Relaxed structures from a DFT study of B on In's site in InP (F-43m)

They can include metastable forms and reference structures, such as a clean host or a free molecule. Learned potentials proposed many of the starting structures, and made any amorphous part.

A periodic cell (BIn127P128), relaxed in HSE06:
256
Lattice="-11.8044 11.8044 11.8044 11.8044 -11.8044 11.8044 11.8044 11.8044 -11.8044" pbc="T T T"
In 11.79 8.96 -8.96
In 8.96 11.79 -8.96
P 13.253 7.451 -7.451
P 7.451 13.253 -7.451
P 7.374 7.374 -7.374
P 10.333 10.333 -7.381
In 5.896 5.896 -5.896
In 11.805 5.944 -5.944
In 8.854 8.854 -5.908
In 5.944 11.805 -5.944
P 13.275 4.453 -4.453
P 4.453 13.275 -4.453
P 7.36 4.415 -4.415
P 4.415 7.36 -4.415
P 10.326 7.379 -4.429
P 7.379 10.326 -4.429
In 11.807 2.966 -2.966
In 17.712 2.95 -2.95
In 8.845 5.898 -2.953
In 14.757 5.907 -2.959
In 5.898 8.845 -2.953
In 2.966 11.807 -2.966
In 5.907 14.757 -2.959
In 2.95 17.712 -2.95
In 5.875 2.938 -2.938
In 2.938 5.875 -2.938
In 11.803 8.853 -2.95
In 8.853 11.803 -2.95
P 7.378 1.475 -1.475
P 13.275 1.482 -1.482
P 19.186 1.471 -1.471
P 10.329 4.428 -1.478
P 16.233 4.426 -1.478
P 1.475 7.379 -1.475
P 7.351 7.352 -1.471
P 13.282 7.376 -1.475
P 4.428 10.329 -1.478
P 10.322 10.322 -1.471
P 1.482 13.276 -1.482
P 7.376 13.282 -1.475
P 4.426 16.233 -1.478
P 1.471 19.186 -1.471
P 4.353 4.354 -1.449
P 1.205 1.205 -1.205
B 0 0 0
In 5.904 0 0
In 11.804 0 0
In 17.704 0 0
In 2.844 2.844 0.014
In 8.855 2.951 0.001
In 14.754 2.951 -0.001
In 0 5.904 0
In 5.86 5.86 -0.001
In 11.804 5.902 0
In 8.838 8.838 -0.002
In 2.951 8.855 0.001
In 0 11.804 0
In 5.902 11.804 0
In 2.951 14.754 -0.001
In 0 17.705 0
P 1.205 -1.205 1.206
P -1.205 1.205 1.205
P 7.378 -1.475 1.475
P 13.275 -1.482 1.482
P 19.186 -1.471 1.471
P 4.423 1.471 1.471
P 10.333 1.482 1.482
P 16.23 1.475 1.475
P 1.471 4.423 1.471
P 7.375 4.426 1.479
P 13.28 4.428 1.478
P -1.475 7.379 1.475
P 4.426 7.375 1.479
P 10.326 7.376 1.476
P 1.482 10.333 1.482
P 7.376 10.326 1.476
P -1.482 13.276 1.482
P 4.428 13.28 1.478
P 1.475 16.23 1.475
P -1.471 19.186 1.471
In 2.844 0.014 2.844
In 0.014 2.844 2.844
In 5.875 -2.938 2.938
In 17.734 2.938 2.938
In -2.938 5.875 2.938
In 11.805 8.853 2.95
In 8.853 11.805 2.95
In 2.938 17.734 2.938
In 11.807 -2.966 2.967
In 17.712 -2.95 2.95
In 8.855 0.001 2.951
In 14.754 -0.001 2.951
In 5.896 2.95 2.95
In 11.802 2.967 2.967
In 2.95 5.897 2.95
In 8.851 5.907 2.959
In 14.763 5.898 2.953
In 0.001 8.855 2.951
In 5.907 8.851 2.959
In -2.967 11.807 2.967
In 2.966 11.802 2.967
In -0.001 14.754 2.951
In 5.898 14.763 2.953
In -2.95 17.712 2.95
P 7.36 -4.415 4.415
P 10.329 -1.478 4.428
P 16.233 -1.478 4.426
P 4.353 -1.449 4.354
P 1.471 1.471 4.423
P 7.375 1.479 4.426
P 13.28 1.478 4.428
P -1.449 4.353 4.353
P 4.43 4.43 4.43
P 16.249 4.415 4.415
P -4.415 7.36 4.415
P 1.478 7.375 4.426
P 7.389 7.39 4.445
P 13.283 7.379 4.429
P -1.478 10.329 4.428
P 10.329 10.329 4.426
P 1.478 13.28 4.429
P 7.379 13.283 4.429
P -1.479 16.233 4.426
P 4.415 16.249 4.415
P 13.275 -4.453 4.453
P 10.333 4.453 4.453
P 4.453 10.333 4.453
P -4.453 13.275 4.453
In 5.896 -5.896 5.897
In 11.805 -5.944 5.944
In 8.845 -2.953 5.898
In 14.757 -2.959 5.907
In 2.938 -2.938 5.875
In 0 0 5.904
In 5.86 -0.001 5.861
In 11.804 0 5.902
In -2.938 2.938 5.875
In 2.95 2.95 5.897
In 8.851 2.959 5.907
In 14.763 2.953 5.898
In -5.897 5.896 5.897
In -0.001 5.86 5.861
In 5.908 5.908 5.908
In 11.803 5.944 5.944
In -2.953 8.845 5.898
In 2.959 8.851 5.907
In 8.866 8.866 5.93
In -5.944 11.805 5.944
In 0 11.804 5.902
In 5.944 11.803 5.944
In -2.959 14.758 5.907
In 2.953 14.763 5.898
P 7.374 -7.374 7.374
P 4.415 -4.415 7.36
P 10.326 -4.429 7.379
P 1.475 -1.475 7.379
P 7.351 -1.471 7.352
P 13.282 -1.475 7.376
P -1.475 1.475 7.379
P 4.425 1.479 7.375
P 10.326 1.476 7.376
P -4.415 4.415 7.36
P 1.478 4.426 7.375
P 7.389 4.445 7.39
P 13.283 4.429 7.379
P -7.374 7.374 7.374
P -1.471 7.352 7.352
P 4.444 7.39 7.39
P -4.429 10.326 7.379
P 1.475 10.326 7.376
P -1.476 13.282 7.376
P 4.429 13.283 7.379
P 13.253 -7.451 7.451
P 10.355 7.451 7.451
P 7.451 10.355 7.451
P -7.451 13.253 7.451
In 5.897 -2.953 8.845
In 8.838 -0.002 8.838
In -2.953 5.898 8.845
In -0.003 8.838 8.838
In 8.854 -5.908 8.854
In 11.803 -2.95 8.853
In 2.951 0.001 8.855
In 11.805 2.95 8.853
In 0.001 2.951 8.855
In 5.907 2.959 8.851
In 2.959 5.907 8.851
In 8.866 5.929 8.866
In -5.908 8.854 8.854
In 5.929 8.866 8.866
In -2.95 11.803 8.853
In 2.949 11.805 8.853
In 11.79 -8.96 8.96
In 11.818 8.96 8.96
In -8.96 11.79 8.96
In 8.96 11.818 8.96
P 10.333 -7.381 10.334
P 7.379 -4.429 10.326
P 4.428 -1.478 10.329
P 10.322 -1.471 10.322
P 1.482 1.482 10.333
P 7.376 1.476 10.326
P -1.478 4.428 10.329
P 10.329 4.426 10.329
P 4.453 4.453 10.333
P -4.429 7.379 10.326
P 1.475 7.376 10.326
P -7.382 10.333 10.333
P -1.471 10.322 10.322
P 4.426 10.329 10.329
P 7.451 7.451 10.356
P 10.599 10.599 10.599
In 8.96 -8.96 11.791
In 5.944 -5.944 11.805
In 2.966 -2.966 11.807
In 8.853 -2.95 11.803
In 0 0 11.804
In 5.902 0 11.804
In 8.853 2.95 11.806
In -2.967 2.966 11.807
In 2.966 2.967 11.802
In -5.944 5.944 11.805
In 0 5.902 11.804
In 5.944 5.944 11.804
In -2.95 8.853 11.804
In 2.949 8.853 11.805
In -8.96 8.96 11.79
In 8.96 8.96 11.818
P 7.451 -7.451 13.254
P 4.453 -4.453 13.276
P 1.482 -1.482 13.276
P 7.376 -1.475 13.283
P -1.482 1.482 13.276
P 4.428 1.478 13.28
P 1.478 4.428 13.28
P 7.379 4.429 13.283
P -4.453 4.453 13.276
P -1.476 7.376 13.283
P 4.429 7.379 13.283
P -7.451 7.451 13.254
In 5.906 -2.959 14.758
In 2.951 -0.001 14.754
In -0.001 2.951 14.754
In 5.898 2.953 14.764
In -2.959 5.907 14.758
In 2.953 5.898 14.763
P 4.425 -1.478 16.234
P 1.475 1.475 16.23
P -1.479 4.426 16.234
P 4.415 4.415 16.249
In 2.95 -2.95 17.712
In 0 0 17.705
In 2.938 2.938 17.734
In -2.95 2.95 17.712
P 1.471 -1.471 19.186
P -1.471 1.471 19.186

A periodic cell (BIn127P128), relaxed in DD-r2SCAN (10.3% exact exchange):
256
Lattice="-11.784 11.784 11.784 11.784 -11.784 11.784 11.784 11.784 -11.784" pbc="T T T"
In 11.771 8.943 -8.943
In 8.943 11.771 -8.943
P 7.361 7.362 -7.361
P 13.231 7.437 -7.437
P 10.315 10.316 -7.368
P 7.437 13.232 -7.437
In 5.886 5.887 -5.887
In 11.784 5.934 -5.934
In 8.839 8.839 -5.897
In 5.933 11.785 -5.934
P 7.347 4.408 -4.408
P 13.252 4.445 -4.445
P 4.407 7.348 -4.408
P 10.308 7.366 -4.421
P 7.366 10.308 -4.421
P 4.445 13.253 -4.445
In 11.786 2.961 -2.961
In 14.731 5.896 -2.953
In 2.961 11.787 -2.961
In 5.896 14.732 -2.953
In 5.866 2.934 -2.934
In 17.681 2.945 -2.945
In 2.933 5.866 -2.934
In 8.83 5.888 -2.948
In 5.887 8.831 -2.948
In 11.783 8.838 -2.944
In 8.837 11.783 -2.944
In 2.945 17.681 -2.945
P 7.366 1.473 -1.472
P 13.252 1.48 -1.48
P 19.152 1.468 -1.468
P 10.311 4.421 -1.475
P 16.205 4.418 -1.476
P 7.338 7.339 -1.469
P 1.472 7.366 -1.473
P 13.259 7.363 -1.473
P 4.42 10.311 -1.475
P 10.304 10.304 -1.469
P 1.479 13.253 -1.48
P 7.363 13.26 -1.473
P 4.417 16.205 -1.476
P 1.468 19.153 -1.468
P 4.346 4.347 -1.447
P 1.206 1.206 -1.206
B 0 0 0
In 5.893 0 0
In 11.783 0 0
In 17.673 0 0
In 2.84 2.841 0.013
In 8.839 2.946 0.001
In 14.728 2.946 -0.001
In -0.001 5.894 0
In 5.85 5.85 -0.001
In 11.783 5.892 0
In 2.946 8.84 0.001
In 8.822 8.822 -0.003
In -0.001 11.784 0
In 5.892 11.784 0
In 2.946 14.728 -0.001
In 0 17.674 0
P 1.206 -1.206 1.206
P -1.206 1.206 1.206
P 7.365 -1.473 1.473
P 13.252 -1.48 1.48
P 19.152 -1.469 1.469
P 4.415 1.469 1.469
P 10.315 1.48 1.48
P 16.201 1.473 1.473
P 1.468 4.415 1.469
P 7.362 4.418 1.476
P 13.256 4.421 1.476
P -1.473 7.366 1.473
P 4.418 7.363 1.476
P 10.308 7.363 1.473
P 1.479 10.315 1.48
P 7.363 10.308 1.473
P -1.48 13.253 1.48
P 4.42 13.257 1.476
P 1.472 16.202 1.473
P -1.469 19.153 1.469
In 2.84 0.013 2.841
In 0.012 2.841 2.841
In 5.865 -2.934 2.934
In 17.681 -2.945 2.945
In 8.839 0.001 2.947
In 14.728 -0.001 2.946
In 5.886 2.945 2.945
In 17.701 2.934 2.934
In -2.934 5.866 2.934
In 2.944 5.886 2.945
In 14.737 5.888 2.948
In 0 8.84 2.946
In 11.784 8.838 2.944
In 8.837 11.785 2.944
In -0.001 14.728 2.946
In 5.887 14.737 2.948
In -2.945 17.682 2.945
In 2.933 17.702 2.934
In 11.786 -2.961 2.962
In 11.781 2.962 2.962
In 8.835 5.896 2.954
In 5.896 8.836 2.954
In -2.962 11.786 2.962
In 2.961 11.781 2.962
P 4.346 -1.447 4.347
P -1.448 4.347 4.347
P 7.347 -4.408 4.408
P 13.252 -4.445 4.446
P 10.31 -1.475 4.421
P 16.205 -1.476 4.418
P 1.468 1.469 4.416
P 7.362 1.476 4.418
P 13.256 1.476 4.421
P 4.422 4.423 4.423
P 10.315 4.445 4.446
P 16.22 4.408 4.408
P -4.408 7.347 4.408
P 1.475 7.363 4.418
P 7.376 7.376 4.437
P 13.259 7.366 4.421
P -1.476 10.311 4.421
P 4.445 10.315 4.446
P 10.311 10.311 4.418
P -4.446 13.253 4.445
P 1.475 13.257 4.421
P 7.366 13.26 4.422
P -1.476 16.205 4.418
P 4.407 16.22 4.408
In 5.886 -5.887 5.887
In 11.784 -5.934 5.934
In 14.731 -2.953 5.897
In 2.933 -2.934 5.866
In 8.83 -2.948 5.888
In -0.001 0 5.894
In 5.85 -0.001 5.851
In 11.783 0 5.892
In -2.934 2.934 5.866
In 2.944 2.945 5.887
In 14.737 2.948 5.888
In 8.835 2.954 5.897
In -5.887 5.887 5.887
In -0.002 5.85 5.85
In 5.897 5.897 5.898
In 11.783 5.934 5.934
In -2.949 8.83 5.888
In 2.953 8.836 5.897
In 8.85 8.85 5.918
In -5.934 11.785 5.934
In -0.001 11.784 5.892
In 5.933 11.783 5.934
In -2.954 14.732 5.897
In 2.947 14.737 5.888
P 4.407 -4.408 7.348
P 7.338 -1.469 7.339
P -4.408 4.408 7.348
P -1.469 7.339 7.339
P 7.361 -7.362 7.362
P 13.231 -7.437 7.438
P 10.308 -4.421 7.366
P 1.472 -1.473 7.366
P 13.259 -1.473 7.364
P -1.473 1.473 7.366
P 4.417 1.476 7.363
P 10.308 1.473 7.364
P 1.475 4.418 7.363
P 7.376 4.437 7.377
P 13.259 4.421 7.366
P -7.362 7.361 7.362
P 4.436 7.376 7.377
P 10.336 7.437 7.438
P -4.422 10.308 7.366
P 1.472 10.308 7.364
P 7.437 10.337 7.438
P -7.438 13.231 7.437
P -1.473 13.259 7.363
P 4.421 13.26 7.366
In 8.838 -5.898 8.839
In 5.887 -2.948 8.831
In 11.783 -2.944 8.838
In 2.945 0.001 8.84
In 8.822 -0.003 8.823
In 0 2.946 8.84
In 11.784 2.944 8.838
In 5.896 2.954 8.836
In -2.949 5.888 8.831
In 2.953 5.897 8.836
In -5.898 8.839 8.839
In -0.003 8.822 8.823
In -2.945 11.783 8.838
In 2.944 11.785 8.838
In 11.771 -8.944 8.943
In 8.85 5.918 8.851
In 5.917 8.85 8.851
In 11.796 8.943 8.944
In -8.944 11.771 8.943
In 8.943 11.797 8.944
P 10.315 -7.369 10.315
P 7.365 -4.421 10.308
P 4.42 -1.476 10.311
P 10.304 -1.469 10.304
P 1.479 1.48 10.316
P 7.363 1.473 10.309
P -1.476 4.421 10.311
P 4.445 4.446 10.316
P 10.311 4.418 10.312
P -4.422 7.366 10.308
P 1.472 7.363 10.309
P 7.437 7.438 10.337
P -7.369 10.315 10.316
P -1.469 10.304 10.304
P 4.417 10.311 10.312
P 10.578 10.578 10.578
In 8.943 -8.944 11.771
In 5.933 -5.934 11.785
In 2.961 -2.962 11.787
In 8.837 -2.944 11.783
In -0.001 0 11.784
In 5.891 0 11.784
In 8.837 2.944 11.785
In -2.962 2.962 11.787
In 2.961 2.962 11.782
In -5.934 5.934 11.785
In -0.001 5.892 11.784
In 5.933 5.934 11.784
In -2.945 8.838 11.783
In 2.944 8.838 11.785
In -8.944 8.943 11.772
In 8.943 8.944 11.797
P 7.437 -7.438 13.231
P -7.438 7.437 13.232
P 4.445 -4.445 13.253
P 1.479 -1.48 13.253
P 7.363 -1.473 13.26
P -1.48 1.48 13.253
P 4.42 1.476 13.257
P -4.446 4.445 13.253
P 1.475 4.421 13.257
P 7.365 4.421 13.26
P -1.474 7.363 13.26
P 4.421 7.366 13.26
In 5.896 -2.954 14.732
In 2.946 -0.001 14.728
In -0.001 2.946 14.729
In 5.887 2.948 14.738
In -2.954 5.896 14.732
In 2.947 5.888 14.738
P 4.417 -1.476 16.205
P 1.472 1.473 16.202
P -1.476 4.418 16.206
P 4.407 4.408 16.221
In 2.945 -2.945 17.682
In 0 0 17.674
In -2.946 2.945 17.682
In 2.933 2.934 17.702
P 1.468 -1.469 19.153
P -1.469 1.468 19.153

A periodic cell (BIn127P128), relaxed in r2SCAN:
256
Lattice="-11.8135 11.8135 11.8135 11.8135 -11.8135 11.8135 11.8135 11.8135 -11.8135" pbc="T T T"
In 11.8 8.967 -8.967
In 8.966 11.801 -8.967
P 13.264 7.457 -7.457
P 7.456 13.264 -7.457
P 7.379 7.38 -7.38
P 10.341 10.341 -7.387
In 5.901 5.901 -5.901
In 11.814 5.949 -5.949
In 8.861 8.861 -5.912
In 5.948 11.814 -5.949
P 13.285 4.457 -4.457
P 4.456 13.286 -4.457
P 7.365 4.419 -4.418
P 4.418 7.366 -4.418
P 10.334 7.384 -4.432
P 7.384 10.334 -4.432
In 11.816 2.969 -2.969
In 17.725 2.952 -2.952
In 8.852 5.902 -2.955
In 14.768 5.911 -2.961
In 5.902 8.852 -2.955
In 11.812 8.86 -2.951
In 2.969 11.816 -2.969
In 8.859 11.813 -2.951
In 5.911 14.769 -2.961
In 2.952 17.726 -2.952
In 5.88 2.941 -2.941
In 2.94 5.88 -2.941
P 7.384 1.476 -1.476
P 13.285 1.484 -1.483
P 19.2 1.472 -1.472
P 4.356 4.357 -1.451
P 10.336 4.432 -1.479
P 16.245 4.429 -1.479
P 1.476 7.385 -1.476
P 7.356 7.357 -1.472
P 13.292 7.382 -1.476
P 4.431 10.337 -1.479
P 10.329 10.33 -1.472
P 1.483 13.286 -1.483
P 7.381 13.293 -1.476
P 4.429 16.246 -1.479
P 1.472 19.2 -1.472
P 1.206 1.207 -1.207
B -0.001 0 0
In 5.909 0 0
In 11.813 0 0
In 17.717 0 0
In 2.846 2.847 0.013
In 8.861 2.954 0.001
In 14.765 2.954 -0.001
In -0.001 5.909 0
In 5.864 5.864 -0.001
In 11.813 5.907 0
In 8.844 8.844 -0.002
In 2.953 8.862 0.001
In -0.001 11.814 0
In 5.906 11.814 0
In 2.953 14.765 -0.001
In -0.001 17.718 0
P 1.206 -1.207 1.207
P -1.207 1.207 1.207
P 7.384 -1.476 1.477
P 13.285 -1.484 1.484
P 19.2 -1.472 1.472
P 4.426 1.472 1.472
P 10.341 1.484 1.484
P 16.242 1.476 1.477
P 1.472 4.427 1.472
P 7.381 4.429 1.48
P 13.289 4.432 1.48
P -1.477 7.385 1.477
P 4.429 7.381 1.48
P 10.334 7.382 1.477
P 1.483 10.341 1.484
P 7.381 10.334 1.477
P -1.484 13.286 1.484
P 4.431 13.29 1.48
P 1.476 16.242 1.477
P -1.473 19.2 1.472
In 2.846 0.013 2.847
In 0.012 2.847 2.847
In 5.88 -2.941 2.941
In 17.746 2.941 2.941
In -2.942 5.88 2.941
In 2.941 17.747 2.941
In 11.816 -2.969 2.969
In 17.725 -2.952 2.953
In 8.861 0.001 2.954
In 14.765 -0.001 2.954
In 5.901 2.952 2.953
In 11.81 2.969 2.969
In 2.952 5.901 2.953
In 8.858 5.911 2.961
In 14.774 5.902 2.956
In 0 8.862 2.954
In 5.911 8.858 2.961
In 11.814 8.86 2.952
In -2.97 11.816 2.969
In 2.969 11.811 2.969
In 8.859 11.814 2.952
In -0.001 14.765 2.954
In 5.902 14.775 2.956
In -2.953 17.726 2.953
P 7.365 -4.419 4.419
P 4.356 -1.451 4.357
P 10.336 -1.479 4.432
P 16.245 -1.479 4.429
P 1.472 1.472 4.427
P 7.381 1.479 4.429
P 13.289 1.479 4.432
P -1.451 4.357 4.357
P 4.433 4.433 4.434
P 16.261 4.419 4.419
P -4.419 7.366 4.419
P 1.479 7.381 4.429
P 7.394 7.395 4.448
P 13.292 7.384 4.433
P -1.48 10.337 4.432
P 10.337 10.337 4.429
P 1.479 13.29 4.432
P 7.384 13.293 4.433
P -1.48 16.246 4.429
P 4.418 16.261 4.419
P 13.285 -4.457 4.457
P 10.341 4.457 4.457
P 4.456 10.341 4.457
P -4.457 13.286 4.457
In 5.901 -5.901 5.902
In 11.814 -5.949 5.949
In 8.852 -2.955 5.903
In 14.768 -2.961 5.911
In 2.94 -2.941 5.881
In -0.001 0 5.909
In 5.864 -0.001 5.865
In 11.813 0 5.907
In -2.942 2.941 5.881
In 2.952 2.952 5.901
In 8.857 2.961 5.911
In 14.774 2.955 5.903
In -5.902 5.901 5.902
In -0.002 5.864 5.865
In 5.912 5.912 5.912
In 11.812 5.949 5.949
In -2.956 8.852 5.902
In 2.961 8.858 5.911
In 8.872 8.872 5.933
In -5.95 11.814 5.949
In -0.001 11.813 5.907
In 5.948 11.813 5.949
In -2.962 14.769 5.911
In 2.955 14.775 5.903
P 7.379 -7.38 7.38
P 4.418 -4.419 7.366
P 10.333 -4.432 7.385
P 1.476 -1.476 7.385
P 7.356 -1.472 7.357
P 13.292 -1.477 7.382
P -1.477 1.476 7.385
P 4.429 1.479 7.381
P 10.334 1.476 7.382
P -4.419 4.419 7.366
P 1.479 4.429 7.381
P 7.394 4.448 7.395
P 13.292 4.432 7.385
P -7.381 7.38 7.38
P -1.473 7.357 7.357
P 4.447 7.395 7.395
P -4.433 10.334 7.385
P 1.476 10.334 7.382
P -1.477 13.293 7.382
P 4.432 13.293 7.385
P 13.264 -7.457 7.457
P 10.362 7.457 7.457
P 7.456 10.363 7.457
P -7.457 13.264 7.457
In 8.844 -0.003 8.844
In -0.003 8.844 8.844
In 8.861 -5.912 8.861
In 5.902 -2.955 8.853
In 11.812 -2.952 8.86
In 2.953 0.001 8.862
In 0 2.954 8.862
In 5.911 2.961 8.858
In 11.814 2.952 8.86
In -2.956 5.902 8.853
In 2.961 5.911 8.858
In 8.872 5.933 8.873
In -5.913 8.861 8.861
In 5.933 8.872 8.873
In -2.952 11.813 8.86
In 2.951 11.814 8.86
In 11.8 -8.967 8.967
In 11.826 8.967 8.967
In -8.967 11.801 8.967
In 8.966 11.826 8.967
P 10.341 -7.387 10.342
P 7.384 -4.432 10.334
P 4.431 -1.479 10.337
P 10.329 -1.472 10.33
P 1.483 1.484 10.342
P 7.381 1.476 10.334
P -1.48 4.432 10.337
P 10.337 4.429 10.337
P 4.456 4.457 10.341
P -4.433 7.384 10.334
P 1.476 7.382 10.334
P -7.387 10.341 10.342
P -1.473 10.33 10.33
P 4.428 10.337 10.337
P 7.456 7.457 10.363
P 10.606 10.607 10.607
In 8.966 -8.967 11.801
In 5.948 -5.949 11.815
In 2.969 -2.969 11.816
In 8.859 -2.952 11.813
In -0.001 0 11.814
In 5.906 0 11.814
In -2.97 2.969 11.816
In 2.969 2.969 11.811
In 8.859 2.952 11.815
In -5.95 5.949 11.815
In -0.001 5.907 11.814
In 5.948 5.949 11.813
In -2.952 8.86 11.813
In 2.951 8.86 11.815
In -8.967 8.967 11.801
In 8.966 8.967 11.827
P 7.456 -7.457 13.265
P 4.456 -4.457 13.286
P 1.483 -1.484 13.286
P 7.381 -1.477 13.293
P -1.484 1.484 13.286
P 4.431 1.479 13.29
P 1.479 4.432 13.29
P 7.384 4.432 13.293
P -4.457 4.457 13.286
P -1.477 7.382 13.293
P 4.432 7.384 13.293
P -7.457 7.457 13.265
In 5.911 -2.961 14.769
In 2.953 -0.001 14.765
In -0.001 2.954 14.765
In 5.902 2.955 14.775
In -2.962 5.911 14.769
In 2.955 5.902 14.775
P 4.429 -1.479 16.246
P 1.476 1.476 16.243
P -1.48 4.429 16.246
P 4.418 4.419 16.261
In 2.952 -2.952 17.726
In -0.001 0 17.718
In 2.94 2.941 17.747
In -2.953 2.952 17.726
P 1.472 -1.472 19.201
P -1.473 1.472 19.201
